Relaxed crystal structures

VOCl2 (Imm2), relaxed in r2SCAN+U+rVV10:
{"group": "Imm2", "cell": {"a": 3.402, "b": 11.76, "c": 3.724}, "sites": [["V", "2a", 0, 0, 0.079], ["O", "2a", 0, 0, 0.5142], ["Cl", "4d", 0, 0.36, 0.5043]]}

VReCl6 (P31m), relaxed in r2SCAN+U+rVV10:
{"group": "P31m", "cell": {"a": 6.142, "c": 5.857}, "sites": [["V", "1a", 0, 0, 0.02], ["Re", "1a", 0, 0, 0.504], ["Cl", "3c", 0.3143, 0, 0.2703], ["Cl", "3c", 0.6931, 0, 0.7509]]}

KVMoCl6 (P3), relaxed in r2SCAN+U+rVV10:
{"group": "P3", "cell": {"a": 6.909, "c": 6.064}, "sites": [["K", "1b", "1/3", "2/3", 0.75], ["V", "1a", 0, 0, 0.083], ["Mo", "1a", 0, 0, 0.5765], ["Cl", "3d", 0.2223, 0.9012, 0.3315], ["Cl", "3d", 0.7905, 0.1105, 0.829]]}

KVWCl6 (P1), relaxed in r2SCAN+U+rVV10:
{"group": "P1", "cell": {"a": 6.131, "b": 6.772, "c": 6.844, "alpha": 61.91, "beta": 80.23, "gamma": 78.23}, "sites": [["K", "1a", 0, 0, 0], ["V", "1a", 0.7144, 0.3262, 0.3604], ["W", "1a", 0.2188, 0.3249, 0.3597], ["Cl", "1a", 0.0181, 0.9987, 0.4843], ["Cl", "1a", 0.4131, 0.6529, 0.2416], ["Cl", "1a", 0.4462, 0.1333, 0.6811], ["Cl", "1a", 0.5349, 0.1884, 0.1584], ["Cl", "1a", 0.8991, 0.4684, 0.554], ["Cl", "1a", 0.9888, 0.5081, 0.0391]]}

KVMoCl6 (P1), relaxed in r2SCAN+U+rVV10:
{"group": "P1", "cell": {"a": 6.137, "b": 6.773, "c": 6.846, "alpha": 61.95, "beta": 80.24, "gamma": 78.11}, "sites": [["K", "1a", 0, 0, 0], ["V", "1a", 0.7146, 0.3259, 0.3618], ["Mo", "1a", 0.2192, 0.3245, 0.3608], ["Cl", "1a", 0.0181, 0.9984, 0.4868], ["Cl", "1a", 0.4132, 0.6527, 0.2411], ["Cl", "1a", 0.4468, 0.1351, 0.6824], ["Cl", "1a", 0.5364, 0.1858, 0.1615], ["Cl", "1a", 0.8987, 0.4695, 0.5538], ["Cl", "1a", 0.9881, 0.5063, 0.0406]]}

KVMoCl6 (P1), relaxed in r2SCAN+U+rVV10:
{"group": "P1", "cell": {"a": 6.393, "b": 6.688, "c": 6.779, "alpha": 62.64, "beta": 78.08, "gamma": 75.87}, "sites": [["K", "1a", 0, 0, 0], ["V", "1a", 0.7112, 0.3301, 0.3689], ["Mo", "1a", 0.2145, 0.3274, 0.3661], ["Cl", "1a", 0.0181, 1.0019, 0.5056], ["Cl", "1a", 0.405, 0.6546, 0.229], ["Cl", "1a", 0.4287, 0.1654, 0.6867], ["Cl", "1a", 0.5443, 0.1641, 0.1877], ["Cl", "1a", 0.8858, 0.4926, 0.5453], ["Cl", "1a", 0.995, 0.4889, 0.0473]]}

K2NbVCl6 (C2/m), relaxed in r2SCAN+U+rVV10:
{"group": "C2/m", "cell": {"a": 11.935, "b": 6.94, "c": 6.113, "beta": 100.31}, "sites": [["K", "4i", 0.336, 0, 0.263], ["Nb", "2a", 0, 0, 0], ["V", "2c", 0, 0, 0.5], ["Cl", "4i", 0.1712, 0, 0.802], ["Cl", "8j", 0.0861, 0.2497, 0.2909]]}

KVWCl6 (P1), relaxed in HSE06:
{"group": "P1", "cell": {"a": 6.02, "b": 7.148, "c": 7.292, "alpha": 60.75, "beta": 81.4, "gamma": 80.5}, "sites": [["K", "1a", 0, 0, 0], ["V", "1a", 0.6955, 0.3193, 0.3458], ["W", "1a", 0.2023, 0.318, 0.3451], ["Cl", "1a", -0.005, 0.0128, 0.4377], ["Cl", "1a", 0.4, 0.6268, 0.2559], ["Cl", "1a", 0.4307, 0.109, 0.6457], ["Cl", "1a", 0.504, 0.2185, 0.1344], ["Cl", "1a", 0.897, 0.4202, 0.5513], ["Cl", "1a", 0.9673, 0.523, 0.0473]]}

KVWCl6 (P312), relaxed in r2SCAN+U+rVV10:
{"group": "P312", "cell": {"a": 6.336, "c": 6.964}, "sites": [["K", "1a", 0, 0, 0], ["V", "1d", "1/3", "2/3", 0.5], ["W", "1f", "2/3", "1/3", 0.5], ["Cl", "6l", 0.3592, 0.0027, 0.2968]]}

KVWCl6 (R3), relaxed in r2SCAN+U+rVV10:
{"group": "R3", "cell": {"a": 6.256, "c": 21.81}, "sites": [["K", "3a", 0, 0, 0.339], ["V", "3a", 0, 0, 0.1671], ["W", "3a", 0, 0, 0.8345], ["Cl", "9b", 0.3364, 0.0096, 0.2315], ["Cl", "9b", 0.6693, 0.9767, 0.7681]]}

KVWCl6 (P-6), relaxed in r2SCAN+U+rVV10:
{"group": "P-6", "cell": {"a": 6.895, "c": 12.177}, "sites": [["K", "2h", "1/3", "2/3", 0.3122], ["W", "2g", 0, 0, 0.1239], ["V", "2g", 0, 0, 0.3769], ["Cl", "3j", 0.2313, 0.9122, 0], ["Cl", "3k", 0.2406, 0.9264, 0.5], ["Cl", "6l", 0.7799, 0.0975, 0.2472]]}
